Relaxed structures from a DFT study of monolayer PtS2 on a polar monolayer of CuInP2S6; √3×√3 on 1×1 cells, rotated by 30°, the polar layer strained to fit

They can include metastable forms, forms that only their symmetry keeps from distorting, and reference structures, such as a clean host or a free molecule. Many lattices were held, and may come from another functional.

A free-standing sheet (1 Pt and 2 S atoms), relaxed in r2SCAN+rVV10 with the lattice free:
3
Lattice="3.0547 -1.7636 0 3.0547 1.7636 0 0 0 17" pbc="T T F"
S 0 0 7.253
Pt 2.036 0 8.5
S 4.073 0 9.747

A free-standing sheet (1 Cu, 1 In, 2 P and 6 S atoms), relaxed in r2SCAN+rVV10:
10
Lattice="5.2909 -3.0547 0 5.2909 3.0547 0 0 0 18" pbc="T T F"
S 5.21 -1.108 7.323
S 1.727 -0.904 7.323
S 3.645 2.011 7.323
P 0 0 7.844
In 7.055 0 8.757
P 0 0 10.072
Cu 3.527 0 10.36
S 6.918 -1.956 10.676
S 8.817 0.859 10.676
S 5.429 1.096 10.676

A free-standing sheet (1 Pt and 2 S atoms), relaxed in rev-vdW-DF2 with the lattice free:
3
Lattice="3.0714 -1.7733 0 3.0714 1.7733 0 0 0 17" pbc="T T F"
S 0 0 7.251
Pt 2.048 0 8.5
S 4.095 0 9.749

A free-standing sheet (1 Cu, 1 In, 2 P and 6 S atoms), relaxed in rev-vdW-DF2:
10
Lattice="5.3198 -3.0714 0 5.3198 3.0714 0 0 0 18" pbc="T T F"
S 5.215 -1.107 7.308
S 1.754 -0.892 7.308
S 3.671 1.998 7.308
P 0 0 7.833
In 7.093 0 8.736
P 0 0 10.079
Cu 3.547 0 10.39
S 6.957 -1.952 10.69
S 8.851 0.858 10.69
S 5.471 1.094 10.69

A free-standing sheet (1 Cu, 1 In, 2 P, 3 Pt and 12 S atoms), loosely relaxed in rev-vdW-DF2:
19
Lattice="5.3198 -3.0714 0 5.3198 3.0714 0 0 0 24" pbc="T T F"
S 5.447 -1.078 7.253
S 8.849 -0.887 7.253
S 6.983 1.964 7.253
P 7.093 0 7.776
In 3.547 0 8.673
P 7.093 0 10.026
Cu 0 0 10.369
S 3.407 -1.944 10.637
S 5.3 0.852 10.637
S 1.932 1.093 10.637
S 3.551 -2.049 14.248
S 1.77 1.021 14.248
S 5.319 1.028 14.248
Pt 0 0 15.503
Pt 3.547 0 15.496
Pt 7.093 0 15.494
S 5.32 -1.02 16.747
S 8.863 -1.025 16.747
S 7.096 2.045 16.747

A free-standing sheet (1 Cu, 1 In, 2 P, 3 Pt and 12 S atoms), loosely relaxed in rev-vdW-DF2:
19
Lattice="5.3198 -3.0714 0 5.3198 3.0714 0 0 0 24" pbc="T T F"
S 5.447 -1.077 7.536
S 8.849 -0.887 7.536
S 6.983 1.964 7.536
P 7.093 0 8.06
In 3.547 0 8.956
P 7.093 0 10.312
Cu 0 0 10.643
S 3.412 -1.945 10.917
S 5.298 0.856 10.917
S 1.929 1.089 10.917
S 1.769 -1.022 13.965
S 5.32 -1.028 13.965
S 3.55 2.05 13.965
Pt 3.547 -2.048 15.213
Pt 1.773 1.024 15.213
Pt 5.32 1.024 15.213
S 0 0 16.464
S 3.547 0 16.464
S 7.093 0 16.464

A free-standing sheet (1 Cu, 1 In, 2 P, 3 Pt and 12 S atoms), loosely relaxed in rev-vdW-DF2:
19
Lattice="5.3198 -3.0714 0 5.3198 3.0714 0 0 0 24" pbc="T T F"
S 5.447 -1.076 7.558
S 8.848 -0.887 7.558
S 6.984 1.964 7.558
P 7.093 0 8.082
In 3.547 0 8.978
P 7.093 0 10.334
Cu 0 0 10.646
S 3.414 -1.947 10.939
S 5.299 0.859 10.939
S 1.927 1.088 10.939
S 1.764 -1.018 13.945
S 5.32 -1.035 13.945
S 3.556 2.053 13.945
Pt 0 0 15.203
Pt 3.547 0 15.182
Pt 7.093 0 15.183
S 3.54 -2.043 16.442
S 1.781 1.027 16.442
S 5.319 1.015 16.442

A free-standing sheet (1 Cu, 1 In, 2 P, 3 Pt and 12 S atoms), loosely relaxed in rev-vdW-DF2:
19
Lattice="5.3198 -3.0714 0 5.3198 3.0714 0 0 0 24" pbc="T T F"
S 5.456 -1.087 7.595
S 8.853 -0.874 7.595
S 6.971 1.961 7.595
P 7.093 0 8.123
In 3.547 0 8.972
P 7.093 0 10.372
S 3.391 -1.918 10.971
S 5.286 0.824 10.971
S 1.963 1.094 10.971
Cu 0 0 11.341
S 0 0 13.812
S 3.547 0 13.838
S 7.093 0 13.843
Pt 3.544 -2.045 15.079
Pt 1.777 1.025 15.079
Pt 5.319 1.02 15.079
S 1.778 -1.025 16.332
S 5.318 -1.019 16.332
S 3.543 2.044 16.332

A free-standing sheet (1 Cu, 1 In, 2 P, 3 Pt and 12 S atoms), loosely relaxed in rev-vdW-DF2:
19
Lattice="5.3198 -3.0714 0 5.3198 3.0714 0 0 0 24" pbc="T T F"
S 5.447 -1.078 7.251
S 8.849 -0.886 7.251
S 6.983 1.964 7.251
P 7.093 0 7.774
In 3.547 0 8.671
P 7.093 0 10.024
Cu 0 0 10.367
S 3.407 -1.944 10.636
S 5.3 0.851 10.636
S 1.933 1.093 10.636
S 3.547 -2.048 14.25
S 1.772 1.023 14.25
S 5.32 1.025 14.25
Pt 1.773 -1.024 15.5
Pt 5.32 -1.024 15.5
Pt 3.547 2.048 15.5
S 0 0 16.749
S 3.547 0 16.749
S 7.093 0 16.749

A free-standing sheet (1 Cu, 1 In, 2 P, 3 Pt and 12 S atoms), relaxed in r2SCAN+rVV10:
19
Lattice="5.2909 -3.0547 0 5.2909 3.0547 0 0 0 24" pbc="T T F"
S 5.416 -1.052 7.552
S 8.785 -0.894 7.552
S 6.963 1.945 7.552
P 7.055 0 8.075
In 3.527 0 8.958
P 7.055 0 10.306
Cu 0 0 10.845
S 3.377 -1.932 10.907
S 5.276 0.836 10.907
S 1.929 1.096 10.907
S 0 0 13.917
S 3.527 0 13.93
S 7.055 0 13.934
Pt 1.765 -1.018 15.169
Pt 5.29 -1.017 15.169
Pt 3.527 2.035 15.169
S 3.525 -2.034 16.42
S 1.767 1.019 16.42
S 5.29 1.015 16.42

A free-standing sheet (1 Cu, 1 In, 2 P, 3 Pt and 12 S atoms), loosely relaxed in rev-vdW-DF2:
19
Lattice="5.3198 -3.0714 0 5.3198 3.0714 0 0 0 24" pbc="T T F"
S 3.697 -1.977 7.237
S 1.759 0.858 7.237
S 5.184 1.119 7.237
Cu 7.093 0 7.54
P 3.547 0 7.849
In 0 0 9.191
P 3.547 0 10.099
S 1.896 -1.072 10.624
S 5.3 -0.893 10.624
S 3.443 1.965 10.624
S 1.773 -1.024 14.267
S 5.32 -1.024 14.267
S 3.546 2.048 14.267
Pt 3.546 -2.048 15.516
Pt 1.773 1.024 15.516
Pt 5.32 1.024 15.516
S 0 0 16.765
S 3.547 0 16.765
S 7.093 0 16.765

A free-standing sheet (1 Cu, 1 In, 2 P, 3 Pt and 12 S atoms), loosely relaxed in rev-vdW-DF2:
19
Lattice="5.3198 -3.0714 0 5.3198 3.0714 0 0 0 24" pbc="T T F"
S 3.697 -1.977 7.518
S 1.759 0.858 7.518
S 5.184 1.119 7.518
Cu 7.093 0 7.822
P 3.547 0 8.129
In 0 0 9.472
P 3.547 0 10.38
S 1.896 -1.08 10.9
S 5.307 -0.889 10.9
S 3.436 1.969 10.9
S 0 0 13.974
S 3.547 0 13.987
S 7.093 0 13.978
Pt 1.773 -1.024 15.226
Pt 5.32 -1.024 15.226
Pt 3.547 2.048 15.226
S 3.547 -2.048 16.477
S 1.772 1.023 16.477
S 5.32 1.025 16.477

A free-standing sheet (1 Cu, 1 In, 2 P, 3 Pt and 12 S atoms), loosely relaxed in rev-vdW-DF2:
19
Lattice="5.3198 -3.0714 0 5.3198 3.0714 0 0 0 24" pbc="T T F"
S 3.697 -1.977 7.237
S 1.759 0.859 7.237
S 5.184 1.119 7.237
Cu 7.093 0 7.54
P 3.547 0 7.848
In 0 0 9.19
P 3.547 0 10.099
S 1.896 -1.072 10.624
S 5.3 -0.893 10.624
S 3.443 1.965 10.624
S 5.322 -1.024 14.267
S 8.865 -1.021 14.267
S 7.092 2.045 14.267
Pt 0 0 15.517
Pt 3.547 0 15.514
Pt 7.093 0 15.519
S 3.547 -2.046 16.766
S 1.774 1.022 16.766
S 5.318 1.024 16.766

A free-standing sheet (1 Cu, 1 In, 2 P, 3 Pt and 12 S atoms), loosely relaxed in rev-vdW-DF2:
19
Lattice="5.3198 -3.0714 0 5.3198 3.0714 0 0 0 24" pbc="T T F"
S 3.697 -1.977 7.551
S 1.759 0.858 7.551
S 5.183 1.119 7.551
Cu 7.093 0 7.855
P 3.547 0 8.161
In 0 0 9.506
P 3.547 0 10.412
S 1.897 -1.083 10.931
S 5.309 -0.887 10.931
S 3.433 1.97 10.931
S 0 0 13.939
S 7.093 0 13.944
S 3.547 0 13.955
Pt 7.092 -2.048 15.189
Pt 5.32 1.025 15.189
Pt 8.867 1.023 15.189
S 1.773 -1.023 16.442
S 5.319 -1.024 16.442
S 3.547 2.047 16.442

A free-standing sheet (1 Cu, 1 In, 2 P, 3 Pt and 12 S atoms), loosely relaxed in rev-vdW-DF2:
19
Lattice="5.3198 -3.0714 0 5.3198 3.0714 0 0 0 24" pbc="T T F"
S 3.697 -1.978 7.546
S 1.758 0.858 7.546
S 5.184 1.12 7.546
Cu 7.093 0 7.85
P 3.547 0 8.153
In 0 0 9.504
P 3.547 0 10.405
S 1.898 -1.083 10.928
S 5.309 -0.886 10.928
S 3.433 1.969 10.928
S 7.091 -2.046 13.957
S 5.322 1.025 13.957
S 8.866 1.022 13.957
Pt 1.773 -1.024 15.205
Pt 5.32 -1.024 15.205
Pt 3.546 2.048 15.205
S 0 0 16.456
S 3.547 0 16.455
S 7.093 0 16.456

A free-standing sheet (1 Cu, 1 In, 2 P, 3 Pt and 12 S atoms), relaxed in r2SCAN+rVV10:
19
Lattice="5.2909 -3.0547 0 5.2909 3.0547 0 0 0 24" pbc="T T F"
S 3.665 -1.959 7.54
S 1.762 0.86 7.54
S 5.155 1.098 7.54
Cu 7.055 0 7.867
P 3.527 0 8.141
In 0 0 9.462
P 3.527 0 10.371
S 1.884 -1.056 10.888
S 5.263 -0.896 10.888
S 3.435 1.951 10.888
S 7.051 -2.033 13.972
S 5.296 1.02 13.972
S 8.817 1.013 13.972
Pt 0 0 15.216
Pt 3.527 0 15.21
Pt 7.055 0 15.218
S 1.766 -1.015 16.465
S 5.287 -1.017 16.465
S 3.529 2.033 16.465

A free-standing sheet (1 Cu, 1 In, 2 P, 3 Pt and 12 S atoms), relaxed in rev-vdW-DF2:
19
Lattice="5.3198 -3.0714 0 5.3198 3.0714 0 0 0 24" pbc="T T F"
S 5.456 -1.086 7.612
S 8.852 -0.875 7.612
S 6.971 1.961 7.612
P 7.093 0 8.141
In 3.547 0 8.992
P 7.093 0 10.393
S 3.39 -1.917 10.994
S 5.285 0.823 10.994
S 1.965 1.094 10.994
Cu 0 0 11.322
S 0 0 13.799
S 3.547 0 13.822
S 7.093 0 13.829
Pt 1.777 -1.025 15.059
Pt 5.319 -1.02 15.059
Pt 3.544 2.045 15.059
S 3.542 -2.044 16.314
S 1.779 1.025 16.314
S 5.319 1.018 16.314

A free-standing sheet (1 Cu, 1 In, 2 P, 3 Pt and 12 S atoms), relaxed in rev-vdW-DF2:
19
Lattice="5.3198 -3.0714 0 5.3198 3.0714 0 0 0 24" pbc="T T F"
S 3.697 -1.978 7.58
S 1.758 0.858 7.58
S 5.184 1.119 7.58
Cu 7.093 0 7.888
P 3.547 0 8.185
In 0 0 9.54
P 3.547 0 10.437
S 1.9 -1.088 10.959
S 5.312 -0.882 10.959
S 3.427 1.97 10.959
S 7.088 -2.043 13.923
S 5.326 1.026 13.923
S 8.865 1.017 13.923
Pt 0 0 15.168
Pt 3.547 0 15.16
Pt 7.093 0 15.17
S 1.777 -1.02 16.419
S 5.315 -1.023 16.419
S 3.548 2.043 16.419

A free-standing sheet (1 Pt and 2 S atoms), relaxed in optB86b-vdW with the lattice free:
3
Lattice="3.0691 -1.7719 0 3.0691 1.7719 0 0 0 17" pbc="T T F"
S 0 0 7.25
Pt 2.046 0 8.5
S 4.092 0 9.75

A free-standing sheet (1 Cu, 1 In, 2 P and 6 S atoms), relaxed in optB86b-vdW:
10
Lattice="5.3158 -3.0691 0 5.3158 3.0691 0 0 0 18" pbc="T T F"
S 5.211 -1.104 7.311
S 1.754 -0.892 7.311
S 3.666 1.996 7.311
P 0 0 7.833
In 7.088 0 8.74
P 0 0 10.078
Cu 3.544 0 10.368
S 6.954 -1.951 10.688
S 8.844 0.859 10.688
S 5.465 1.092 10.688

A free-standing sheet (1 Cu, 1 In, 2 P, 3 Pt and 12 S atoms), relaxed in optB86b-vdW:
19
Lattice="5.3158 -3.0691 0 5.3158 3.0691 0 0 0 24" pbc="T T F"
S 5.45 -1.086 7.611
S 8.847 -0.875 7.611
S 6.966 1.961 7.611
P 7.088 0 8.139
In 3.544 0 8.992
P 7.088 0 10.389
S 3.388 -1.914 10.99
S 5.28 0.822 10.99
S 1.964 1.092 10.99
Cu 0 0 11.312
S 0 0 13.795
S 3.544 0 13.82
S 7.088 0 13.826
Pt 1.776 -1.024 15.057
Pt 5.315 -1.019 15.057
Pt 3.541 2.043 15.057
S 3.54 -2.042 16.313
S 1.777 1.025 16.313
S 5.315 1.018 16.313

A free-standing sheet (1 Cu, 1 In, 2 P, 3 Pt and 12 S atoms), relaxed in optB86b-vdW:
19
Lattice="5.3158 -3.0691 0 5.3158 3.0691 0 0 0 24" pbc="T T F"
S 3.693 -1.978 7.575
S 1.757 0.86 7.575
S 5.182 1.118 7.575
Cu 7.088 0 7.903
P 3.544 0 8.181
In 0 0 9.529
P 3.544 0 10.431
S 1.897 -1.087 10.95
S 5.309 -0.883 10.95
S 3.426 1.97 10.95
S 7.083 -2.042 13.926
S 5.321 1.025 13.926
S 8.859 1.017 13.926
Pt 0 0 15.172
Pt 3.544 0 15.164
Pt 7.088 0 15.174
S 1.775 -1.02 16.424
S 5.312 -1.022 16.424
S 3.545 2.042 16.424
